Relaxed structures from a DFT study of interstitial He at the coherent twin boundary on (111) in GaSb (F-43m)

They can include metastable forms and reference structures, such as a clean host or a free molecule. Learned potentials proposed many of the starting structures, and made any amorphous part.

A guest at one site (Ga120HeSb120), relaxed in r2SCAN:
241
Lattice="13.009 -7.5107 0 0 15.0215 0 0 0 35.4334" pbc="T T T"
Sb 6.504 -3.755 2.638
Sb 10.841 -3.755 2.639
Sb 0 0 2.641
Sb 4.336 0 2.639
Sb 8.673 0 2.636
Sb 2.168 3.755 2.639
Sb 6.505 3.756 2.638
Sb 10.841 3.756 2.639
Sb 0 7.51 2.638
Sb 4.337 7.511 2.636
Sb 8.673 7.511 2.639
Sb 2.168 11.267 2.639
Ga 8.673 -5.006 3.521
Ga 2.169 -1.251 3.525
Ga 6.506 -1.251 3.521
Ga 10.841 -1.251 3.521
Ga 0.001 2.505 3.525
Ga 4.338 2.505 3.521
Ga 8.674 2.503 3.521
Ga 2.17 6.26 3.521
Ga 6.505 6.26 3.521
Ga 10.841 6.259 3.525
Ga 0.001 10.014 3.521
Ga 4.337 10.014 3.521
Sb 8.671 -5.006 6.174
Sb 2.168 -1.252 6.179
Sb 6.507 -1.251 6.173
Sb 10.839 -1.25 6.174
Sb 0 2.503 6.178
Sb 4.338 2.505 6.174
Sb 8.672 2.502 6.173
Sb 2.17 6.261 6.174
Sb 6.503 6.26 6.174
Sb 10.841 6.259 6.178
Sb 0 10.013 6.174
Sb 4.337 10.012 6.173
Ga 10.838 -6.256 7.065
Ga 4.34 -2.505 7.058
Ga 8.674 -2.503 7.065
Ga 2.173 1.254 7.065
Ga 6.505 1.252 7.065
Ga 10.841 1.252 7.065
Ga 0.001 5.011 7.057
Ga 4.337 5.008 7.065
Ga 8.67 5.006 7.057
Ga 2.169 8.764 7.065
Ga 6.505 8.763 7.065
Ga 0.001 12.514 7.065
Sb 10.835 -6.256 9.734
Sb 4.359 -2.517 9.729
Sb 8.676 -2.504 9.738
Sb 6.503 1.248 9.738
Sb 2.173 1.255 9.734
Sb 10.838 1.254 9.737
Sb 0 5.034 9.729
Sb 4.333 5.007 9.738
Sb 8.65 4.994 9.729
Sb 2.17 8.765 9.738
Sb 6.505 8.759 9.737
Sb 0 12.511 9.734
Ga 13.008 -4.968 10.615
Ga 2.201 -1.272 10.614
Ga 6.511 -1.253 10.629
Ga 10.836 -1.246 10.629
Ga 4.336 2.503 10.625
Ga 8.668 2.496 10.629
Ga 10.806 6.238 10.615
Ga 2.171 6.265 10.629
Ga 6.496 6.259 10.629
Ga -0.001 10.013 10.626
Ga 4.339 10.007 10.629
Ga 8.671 10.013 10.625
He -0.001 0 11.514
Sb 8.675 -5.008 13.279
Sb 2.175 -1.255 13.285
Sb 6.506 -1.253 13.28
Sb 10.841 -1.249 13.28
Sb 0 2.51 13.286
Sb 4.334 2.503 13.279
Sb 8.671 2.502 13.281
Sb 2.168 6.261 13.28
Sb 6.503 6.258 13.28
Sb 10.834 6.255 13.285
Sb 0 10.017 13.279
Sb 4.339 10.013 13.281
Ga 6.507 -3.758 14.163
Ga 10.841 -3.752 14.165
Ga 4.338 -0.002 14.166
Ga 8.672 0 14.164
Ga 2.167 3.758 14.165
Ga 6.502 3.754 14.163
Ga 10.838 3.754 14.166
Ga -0.001 7.514 14.163
Ga 4.336 7.51 14.164
Ga 8.669 7.51 14.166
Ga 2.171 11.265 14.165
Ga -0.001 15.02 14.205
Sb 6.505 -3.755 16.819
Sb 10.84 -3.754 16.82
Sb 0 0 16.847
Sb 4.338 0 16.821
Sb 8.673 0 16.82
Sb 2.169 3.757 16.82
Sb 6.504 3.755 16.819
Sb 10.84 3.754 16.821
Sb 0 7.51 16.819
Sb 4.336 7.511 16.82
Sb 8.671 7.511 16.821
Sb 2.168 11.264 16.82
Ga 10.835 -6.256 17.71
Ga 4.336 -2.505 17.704
Ga 8.671 -2.504 17.705
Ga 2.174 1.255 17.71
Ga 6.505 1.252 17.705
Ga 10.841 1.25 17.705
Ga -0.001 5.007 17.704
Ga 4.337 5.007 17.705
Ga 8.672 5.006 17.704
Ga 2.167 8.761 17.705
Ga 6.503 8.763 17.705
Ga 0 12.511 17.711
Sb 10.838 -6.258 20.364
Sb 4.337 -2.504 20.359
Sb 8.672 -2.504 20.36
Sb 2.17 1.252 20.363
Sb 6.505 1.252 20.36
Sb 10.841 1.251 20.36
Sb 0 5.007 20.359
Sb 4.337 5.007 20.36
Sb 8.672 5.007 20.359
Sb 2.168 8.762 20.36
Sb 6.504 8.763 20.36
Sb 0 12.515 20.364
Ga 8.67 -5.007 21.246
Ga 2.168 -1.253 21.244
Ga 6.504 -1.252 21.243
Ga 10.84 -1.253 21.243
Ga -0.001 2.504 21.244
Ga 4.338 2.504 21.245
Ga 8.673 2.503 21.243
Ga 2.168 6.258 21.243
Ga 6.504 6.259 21.243
Ga 10.84 6.258 21.243
Ga -0.001 10.011 21.246
Ga 4.335 10.014 21.244
Sb 8.672 -5.007 23.898
Sb 2.169 -1.252 23.897
Sb 6.504 -1.252 23.896
Sb 10.841 -1.252 23.896
Sb 0 2.504 23.897
Sb 4.337 2.504 23.898
Sb 8.673 2.504 23.896
Sb 2.168 6.259 23.896
Sb 6.505 6.259 23.896
Sb 10.841 6.259 23.896
Sb 0 10.013 23.898
Sb 4.336 10.014 23.896
Ga 6.503 -3.755 24.786
Ga 10.84 -3.756 24.785
Ga -0.001 -0.001 24.784
Ga 4.336 0 24.785
Ga 8.672 0 24.785
Ga 2.168 3.755 24.785
Ga 6.505 3.755 24.785
Ga 10.84 3.755 24.785
Ga -0.001 7.509 24.786
Ga 4.336 7.51 24.785
Ga 8.672 7.51 24.785
Ga 2.168 11.265 24.785
Sb 6.505 -3.755 27.457
Sb 10.842 -3.755 27.457
Sb 0.001 0 27.456
Sb 4.337 0 27.457
Sb 8.674 0 27.457
Sb 2.169 3.756 27.457
Sb 6.506 3.756 27.457
Sb 10.842 3.756 27.457
Sb 0.001 7.511 27.457
Sb 4.337 7.511 27.457
Sb 8.674 7.511 27.457
Sb 2.169 11.266 27.457
Ga 8.674 -5.007 28.344
Ga 2.17 -1.251 28.344
Ga 6.506 -1.251 28.345
Ga 10.842 -1.251 28.345
Ga 0.002 2.504 28.344
Ga 4.338 2.504 28.344
Ga 8.674 2.504 28.345
Ga 2.17 6.259 28.345
Ga 6.506 6.26 28.345
Ga 10.843 6.26 28.344
Ga 0.002 10.015 28.344
Ga 4.338 10.015 28.345
Sb 8.673 -5.007 30.996
Sb 2.168 -1.252 30.996
Sb 6.505 -1.252 30.996
Sb 10.841 -1.252 30.996
Sb 0 2.503 30.996
Sb 4.336 2.503 30.996
Sb 8.673 2.503 30.996
Sb 2.169 6.259 30.996
Sb 6.505 6.259 30.996
Sb 10.841 6.259 30.996
Sb 0 10.014 30.996
Sb 4.337 10.014 30.996
Ga 10.842 -6.259 31.88
Ga 4.337 -2.503 31.879
Ga 8.674 -2.504 31.879
Ga 2.169 1.252 31.879
Ga 6.505 1.252 31.879
Ga 10.842 1.252 31.879
Ga 0.001 5.007 31.879
Ga 4.337 5.007 31.879
Ga 8.674 5.007 31.879
Ga 2.169 8.763 31.879
Ga 6.506 8.763 31.879
Ga 0.001 12.518 31.88
Sb 10.842 -6.259 34.534
Sb 4.336 -2.503 34.533
Sb 8.673 -2.504 34.533
Sb 2.168 1.252 34.534
Sb 6.504 1.252 34.533
Sb 10.841 1.252 34.533
Sb 0 5.007 34.533
Sb 4.337 5.007 34.533
Sb 8.673 5.007 34.533
Sb 2.168 8.763 34.533
Sb 6.505 8.763 34.533
Sb 0 12.518 34.534
Ga 6.505 -3.755 35.417
Ga 10.842 -3.755 35.418
Ga 0.001 0 35.42
Ga 4.337 0 35.418
Ga 8.674 0 35.416
Ga 2.169 3.756 35.418
Ga 6.506 3.756 35.417
Ga 10.842 3.756 35.418
Ga 0.001 7.511 35.417
Ga 4.337 7.511 35.416
Ga 8.674 7.511 35.418
Ga 2.169 11.267 35.418

A guest at one site (Ga120HeSb120), relaxed in r2SCAN:
241
Lattice="13.009 -7.5107 0 0 15.0215 0 0 0 35.4334" pbc="T T T"
Sb 6.505 -3.755 2.64
Sb 10.841 -3.755 2.64
Sb 0 0 2.64
Sb 4.337 0.001 2.64
Sb 8.673 0 2.639
Sb 2.169 3.756 2.64
Sb 6.505 3.756 2.64
Sb 10.841 3.756 2.64
Sb 0 7.511 2.64
Sb 4.337 7.511 2.639
Sb 8.673 7.511 2.64
Sb 2.168 11.267 2.64
Ga 8.673 -5.006 3.523
Ga 2.169 -1.251 3.523
Ga 6.506 -1.251 3.523
Ga 10.841 -1.251 3.523
Ga 0.001 2.504 3.523
Ga 4.337 2.505 3.523
Ga 8.674 2.504 3.523
Ga 2.169 6.26 3.523
Ga 6.505 6.26 3.523
Ga 10.842 6.26 3.523
Ga 0.001 10.015 3.523
Ga 4.337 10.015 3.523
Sb 8.673 -5.007 6.176
Sb 2.169 -1.252 6.176
Sb 6.506 -1.251 6.176
Sb 10.841 -1.251 6.176
Sb 0 2.504 6.176
Sb 4.337 2.504 6.176
Sb 8.673 2.503 6.175
Sb 2.169 6.26 6.176
Sb 6.504 6.259 6.175
Sb 10.841 6.259 6.176
Sb 0 10.014 6.176
Sb 4.337 10.014 6.175
Ga 10.841 -6.258 7.064
Ga 4.338 -2.504 7.062
Ga 8.674 -2.503 7.065
Ga 2.17 1.253 7.064
Ga 6.505 1.252 7.065
Ga 10.842 1.253 7.065
Ga 0.001 5.009 7.062
Ga 4.337 5.008 7.065
Ga 8.672 5.007 7.062
Ga 2.169 8.763 7.065
Ga 6.506 8.763 7.065
Ga 0.001 12.518 7.064
Sb 10.84 -6.259 9.736
Sb 4.339 -2.506 9.733
Sb 8.673 -2.504 9.737
Sb 2.168 1.252 9.735
Sb 6.504 1.251 9.737
Sb 10.84 1.252 9.737
Sb 0 5.01 9.733
Sb 4.336 5.007 9.737
Sb 8.67 5.005 9.733
Sb 2.168 8.763 9.737
Sb 6.504 8.762 9.737
Sb 0 12.517 9.736
Ga 8.672 -5.008 10.625
Ga 2.171 -1.254 10.618
Ga 6.504 -1.253 10.625
Ga 10.84 -1.252 10.625
Ga -0.001 2.507 10.618
Ga 4.336 2.503 10.625
Ga 8.671 2.503 10.625
Ga 2.168 6.259 10.625
Ga 6.503 6.258 10.625
Ga 10.837 6.257 10.618
Ga -0.001 10.013 10.625
Ga 4.336 10.014 10.625
Sb 8.673 -5.006 13.277
Sb 2.175 -1.255 13.268
Sb 6.505 -1.252 13.277
Sb 10.841 -1.251 13.277
Sb 0 2.511 13.268
Sb 4.337 2.504 13.277
Sb 8.672 2.504 13.277
Sb 2.168 6.26 13.277
Sb 6.504 6.259 13.277
Sb 10.834 6.255 13.267
Sb 0 10.014 13.277
Sb 4.337 10.014 13.277
Ga -0.001 -0.001 14.116
Ga 6.504 -3.755 14.162
Ga 10.84 -3.754 14.161
Ga 4.337 0.001 14.162
Ga 8.672 0 14.161
Ga 2.169 3.756 14.161
Ga 6.504 3.756 14.162
Ga 10.84 3.754 14.161
Ga 0 7.511 14.162
Ga 4.336 7.51 14.161
Ga 8.671 7.512 14.162
Ga 2.168 11.265 14.161
Sb 6.503 -3.754 16.817
Sb 10.839 -3.755 16.816
Sb 0 0 16.759
Sb 4.337 0.001 16.816
Sb 8.672 0 16.816
Sb 2.17 3.755 16.816
Sb 6.506 3.757 16.817
Sb 10.842 3.755 16.816
Sb 0 7.509 16.817
Sb 4.336 7.511 16.817
Sb 8.672 7.512 16.816
Sb 2.167 11.265 16.815
Ga 10.84 -6.259 17.701
Ga 4.334 -2.503 17.702
Ga 8.671 -2.504 17.7
Ga 2.167 1.252 17.701
Ga 6.504 1.253 17.7
Ga 10.841 1.251 17.7
Ga -0.001 5.005 17.702
Ga 4.337 5.007 17.7
Ga 8.674 5.008 17.702
Ga 2.167 8.762 17.7
Ga 6.504 8.764 17.7
Ga -0.001 12.519 17.702
He 0 0.001 19.471
Sb 10.794 -6.231 20.376
Sb 4.335 -2.502 20.359
Sb 8.666 -2.495 20.356
Sb 10.837 1.243 20.356
Sb 2.214 1.28 20.376
Sb 6.514 1.254 20.356
Sb 0 5.006 20.359
Sb 4.343 5.015 20.356
Sb 8.673 5.009 20.359
Sb 2.171 8.753 20.356
Sb 6.494 8.765 20.356
Sb 0 12.464 20.377
Ga 13.008 -5.008 21.242
Ga 2.166 -1.251 21.241
Ga 10.838 -1.257 21.243
Ga 6.499 -1.247 21.243
Ga 8.678 2.505 21.243
Ga 2.169 6.253 21.243
Ga 6.508 6.264 21.243
Ga 10.841 6.26 21.241
Ga 4.329 10.016 21.243
Ga 8.636 -4.987 21.257
Ga 4.371 2.524 21.257
Ga -0.001 9.973 21.257
Sb 8.667 -5.003 23.906
Sb 2.169 -1.252 23.895
Sb 6.504 -1.25 23.897
Sb 10.84 -1.252 23.897
Sb 0 2.505 23.895
Sb 4.342 2.508 23.906
Sb 8.674 2.504 23.897
Sb 2.169 6.259 23.897
Sb 6.505 6.261 23.897
Sb 10.84 6.259 23.895
Sb 0 10.008 23.906
Sb 4.335 10.015 23.897
Ga 6.499 -3.752 24.791
Ga 10.84 -3.755 24.786
Ga -0.001 0 24.783
Ga 4.335 0 24.786
Ga 8.672 0 24.786
Ga 2.167 3.756 24.786
Ga 6.509 3.759 24.791
Ga 10.84 3.756 24.786
Ga -0.001 7.505 24.791
Ga 4.336 7.511 24.786
Ga 8.672 7.511 24.786
Ga 2.168 11.267 24.786
Sb 6.503 -3.753 27.461
Sb 10.841 -3.754 27.458
Sb 0 0.001 27.456
Sb 4.337 0.002 27.458
Sb 8.673 0.001 27.458
Sb 2.169 3.756 27.458
Sb 6.507 3.758 27.461
Sb 10.842 3.756 27.458
Sb 0 7.509 27.461
Sb 4.337 7.512 27.458
Sb 8.673 7.512 27.458
Sb 2.168 11.267 27.458
Ga 8.673 -5.005 28.345
Ga 10.841 -1.251 28.347
Ga 2.169 -1.25 28.345
Ga 6.505 -1.249 28.347
Ga 0.001 2.504 28.345
Ga 4.338 2.506 28.345
Ga 8.675 2.505 28.347
Ga 2.17 6.259 28.347
Ga 6.506 6.262 28.347
Ga 10.842 6.261 28.345
Ga 0.001 10.015 28.345
Ga 4.336 10.015 28.347
Sb 8.672 -5.006 30.997
Sb 2.168 -1.251 30.996
Sb 6.504 -1.251 30.998
Sb 10.84 -1.251 30.998
Sb 0 2.504 30.997
Sb 4.336 2.504 30.997
Sb 8.673 2.504 30.998
Sb 2.168 6.259 30.998
Sb 6.504 6.26 30.998
Sb 10.841 6.26 30.997
Sb 0 10.015 30.997
Sb 4.336 10.015 30.998
Ga 10.841 -6.258 31.88
Ga 4.336 -2.502 31.88
Ga 8.673 -2.503 31.881
Ga 2.169 1.253 31.88
Ga 6.505 1.253 31.881
Ga 10.842 1.253 31.881
Ga 0 5.008 31.88
Ga 4.337 5.008 31.881
Ga 8.673 5.008 31.88
Ga 2.168 8.763 31.881
Ga 6.505 8.764 31.881
Ga 0 12.519 31.88
Sb 10.841 -6.258 34.534
Sb 4.336 -2.503 34.535
Sb 8.673 -2.503 34.535
Sb 2.168 1.252 34.534
Sb 6.504 1.253 34.535
Sb 10.841 1.252 34.535
Sb 0 5.008 34.535
Sb 4.337 5.008 34.535
Sb 8.673 5.008 34.535
Sb 2.168 8.763 34.535
Sb 6.505 8.763 34.535
Sb 0 12.519 34.534
Ga 6.505 -3.754 35.419
Ga 10.841 -3.755 35.419
Ga 0.001 0.001 35.418
Ga 4.337 0.001 35.419
Ga 8.673 0.001 35.418
Ga 2.169 3.756 35.419
Ga 6.505 3.756 35.419
Ga 10.842 3.756 35.419
Ga 0.001 7.511 35.419
Ga 4.337 7.512 35.418
Ga 8.673 7.512 35.419
Ga 2.169 11.267 35.419

A guest at one site (Ga120HeSb120), relaxed in r2SCAN:
241
Lattice="13.009 -7.5107 0 0 15.0215 0 0 0 35.4334" pbc="T T T"
Sb 6.501 -3.753 2.637
Sb 10.843 -3.756 2.641
Sb 0.001 0 2.645
Sb 4.336 0 2.641
Sb 8.673 0 2.64
Sb 2.168 3.755 2.641
Sb 6.509 3.758 2.636
Sb 10.842 3.757 2.641
Sb 0.001 7.506 2.637
Sb 4.337 7.511 2.64
Sb 8.674 7.511 2.641
Sb 2.169 11.268 2.641
Ga 8.669 -5.004 3.515
Ga 2.169 -1.251 3.532
Ga 10.841 -1.252 3.525
Ga 6.505 -1.25 3.525
Ga 0.001 2.504 3.532
Ga 4.342 2.507 3.515
Ga 8.675 2.504 3.525
Ga 2.17 6.259 3.524
Ga 6.506 6.261 3.525
Ga 10.842 6.26 3.531
Ga 0.001 10.01 3.515
Ga 4.336 10.015 3.525
Sb 8.654 -4.996 6.167
Sb 2.168 -1.251 6.185
Sb 10.84 -1.255 6.178
Sb 6.503 -1.249 6.178
Sb 0 2.503 6.185
Sb 4.356 2.515 6.167
Sb 8.677 2.504 6.178
Sb 2.17 6.256 6.178
Sb 6.507 6.262 6.178
Sb 10.842 6.26 6.185
Sb 0 9.992 6.167
Sb 4.333 10.015 6.178
Ga 10.81 -6.24 7.062
Ga 4.337 -2.503 7.067
Ga 8.669 -2.499 7.068
Ga 10.84 1.246 7.068
Ga 2.201 1.271 7.062
Ga 6.512 1.254 7.068
Ga 0.001 5.007 7.067
Ga 4.342 5.012 7.068
Ga 8.675 5.008 7.067
Ga 2.171 8.757 7.068
Ga 6.499 8.765 7.068
Ga 0.001 12.481 7.062
He 0 0 8.26
Sb 10.809 -6.241 9.747
Sb 4.335 -2.503 9.739
Sb 8.668 -2.5 9.74
Sb 10.839 1.246 9.74
Sb 2.199 1.27 9.747
Sb 6.509 1.253 9.74
Sb -0.001 5.006 9.739
Sb 4.34 5.01 9.74
Sb 8.673 5.007 9.739
Sb 2.169 8.757 9.74
Sb 6.499 8.764 9.74
Sb 0 12.482 9.747
Ga 8.652 -4.996 10.642
Ga 6.5 -1.25 10.629
Ga 10.839 -1.256 10.629
Ga 2.162 -1.25 10.618
Ga -0.001 2.498 10.617
Ga 4.355 2.514 10.642
Ga 8.675 2.504 10.629
Ga 2.168 6.254 10.629
Ga 6.506 6.261 10.629
Ga 10.844 6.261 10.618
Ga -0.001 9.991 10.642
Ga 4.332 10.015 10.629
Sb 8.668 -5.005 13.29
Sb 2.167 -1.251 13.273
Sb 6.504 -1.251 13.281
Sb 10.84 -1.253 13.281
Sb 0 2.502 13.273
Sb 4.341 2.506 13.29
Sb 8.674 2.503 13.281
Sb 2.168 6.258 13.281
Sb 6.505 6.26 13.281
Sb 10.842 6.259 13.273
Sb 0 10.009 13.29
Sb 4.335 10.014 13.281
Ga 6.499 -3.753 14.169
Ga 10.842 -3.757 14.163
Ga -0.001 0 14.161
Ga 4.334 -0.002 14.163
Ga 8.672 0 14.164
Ga 2.165 3.754 14.163
Ga 6.508 3.757 14.169
Ga 10.84 3.757 14.163
Ga -0.001 7.505 14.169
Ga 4.336 7.51 14.164
Ga 8.674 7.509 14.163
Ga 2.168 11.268 14.163
Sb 6.502 -3.754 16.823
Sb 10.841 -3.756 16.818
Sb 0 0 16.816
Sb 4.335 -0.001 16.818
Sb 8.672 0 16.819
Sb 2.167 3.755 16.818
Sb 6.506 3.756 16.823
Sb 10.841 3.756 16.818
Sb 0 7.508 16.823
Sb 4.336 7.511 16.819
Sb 8.673 7.51 16.818
Sb 2.168 11.267 16.818
Ga 10.841 -6.26 17.703
Ga 4.334 -2.503 17.706
Ga 8.672 -2.504 17.703
Ga 2.167 1.251 17.703
Ga 6.503 1.251 17.703
Ga 10.84 1.252 17.703
Ga -0.001 5.005 17.706
Ga 4.335 5.007 17.703
Ga 8.673 5.008 17.706
Ga 2.167 8.763 17.703
Ga 6.504 8.762 17.703
Ga -0.001 12.518 17.703
Sb 10.841 -6.259 20.358
Sb 4.335 -2.503 20.36
Sb 8.673 -2.504 20.358
Sb 2.168 1.251 20.358
Sb 6.504 1.251 20.358
Sb 10.84 1.252 20.358
Sb 0 5.006 20.36
Sb 4.336 5.007 20.358
Sb 8.673 5.007 20.36
Sb 2.168 8.763 20.358
Sb 6.504 8.762 20.358
Sb 0 12.518 20.358
Ga 8.672 -5.008 21.242
Ga 2.167 -1.252 21.243
Ga 6.504 -1.252 21.242
Ga 10.84 -1.252 21.242
Ga -0.001 2.503 21.243
Ga 4.335 2.503 21.242
Ga 8.672 2.503 21.242
Ga 2.167 6.259 21.242
Ga 6.503 6.258 21.242
Ga 10.841 6.259 21.243
Ga -0.001 10.014 21.242
Ga 4.336 10.014 21.242
Sb 8.673 -5.007 23.895
Sb 2.168 -1.252 23.896
Sb 6.505 -1.252 23.896
Sb 10.841 -1.252 23.896
Sb 0 2.503 23.896
Sb 4.336 2.504 23.895
Sb 8.672 2.503 23.896
Sb 2.168 6.259 23.896
Sb 6.504 6.259 23.896
Sb 10.841 6.259 23.896
Sb 0 10.014 23.895
Sb 4.336 10.014 23.896
Ga 6.504 -3.756 24.784
Ga 10.84 -3.756 24.784
Ga -0.001 0 24.784
Ga 4.336 0 24.784
Ga 8.672 0 24.784
Ga 2.167 3.755 24.784
Ga 6.504 3.755 24.784
Ga 10.84 3.755 24.784
Ga -0.001 7.511 24.784
Ga 4.336 7.51 24.784
Ga 8.672 7.51 24.784
Ga 2.167 11.266 24.784
Sb 6.506 -3.755 27.456
Sb 10.842 -3.755 27.456
Sb 0.001 0.001 27.456
Sb 4.337 0.001 27.456
Sb 8.674 0.001 27.456
Sb 2.169 3.756 27.456
Sb 6.505 3.756 27.456
Sb 10.842 3.756 27.456
Sb 0.001 7.511 27.456
Sb 4.337 7.511 27.456
Sb 8.673 7.511 27.456
Sb 2.169 11.267 27.456
Ga 8.674 -5.006 28.345
Ga 2.17 -1.251 28.344
Ga 6.506 -1.251 28.344
Ga 10.842 -1.251 28.344
Ga 0.002 2.504 28.344
Ga 4.338 2.504 28.345
Ga 8.674 2.505 28.344
Ga 2.17 6.26 28.344
Ga 6.506 6.26 28.344
Ga 10.843 6.26 28.344
Ga 0.002 10.015 28.345
Ga 4.338 10.015 28.344
Sb 8.673 -5.007 30.997
Sb 2.168 -1.251 30.996
Sb 6.505 -1.252 30.996
Sb 10.841 -1.251 30.996
Sb 0.001 2.503 30.996
Sb 4.337 2.504 30.997
Sb 8.673 2.504 30.996
Sb 2.169 6.259 30.996
Sb 6.505 6.259 30.996
Sb 10.842 6.26 30.995
Sb 0.001 10.015 30.996
Sb 4.337 10.015 30.996
Ga 10.842 -6.259 31.88
Ga 4.337 -2.503 31.878
Ga 8.674 -2.503 31.88
Ga 2.169 1.252 31.88
Ga 6.506 1.252 31.88
Ga 10.842 1.253 31.88
Ga 0.001 5.007 31.878
Ga 4.337 5.008 31.88
Ga 8.674 5.008 31.878
Ga 2.169 8.763 31.88
Ga 6.506 8.763 31.88
Ga 0.001 12.519 31.88
Sb 10.842 -6.259 34.535
Sb 4.336 -2.502 34.533
Sb 8.674 -2.503 34.535
Sb 2.168 1.252 34.535
Sb 6.505 1.252 34.535
Sb 10.842 1.252 34.535
Sb 0.001 5.006 34.533
Sb 4.337 5.007 34.535
Sb 8.675 5.008 34.533
Sb 2.169 8.763 34.535
Sb 6.505 8.763 34.535
Sb 0.001 12.519 34.535
Ga 6.504 -3.754 35.416
Ga 10.843 -3.755 35.419
Ga 0.001 0.001 35.423
Ga 4.337 0.001 35.419
Ga 8.674 0.001 35.419
Ga 2.169 3.756 35.419
Ga 6.508 3.757 35.416
Ga 10.842 3.756 35.419
Ga 0.001 7.509 35.416
Ga 4.338 7.511 35.419
Ga 8.674 7.511 35.419
Ga 2.169 11.267 35.419
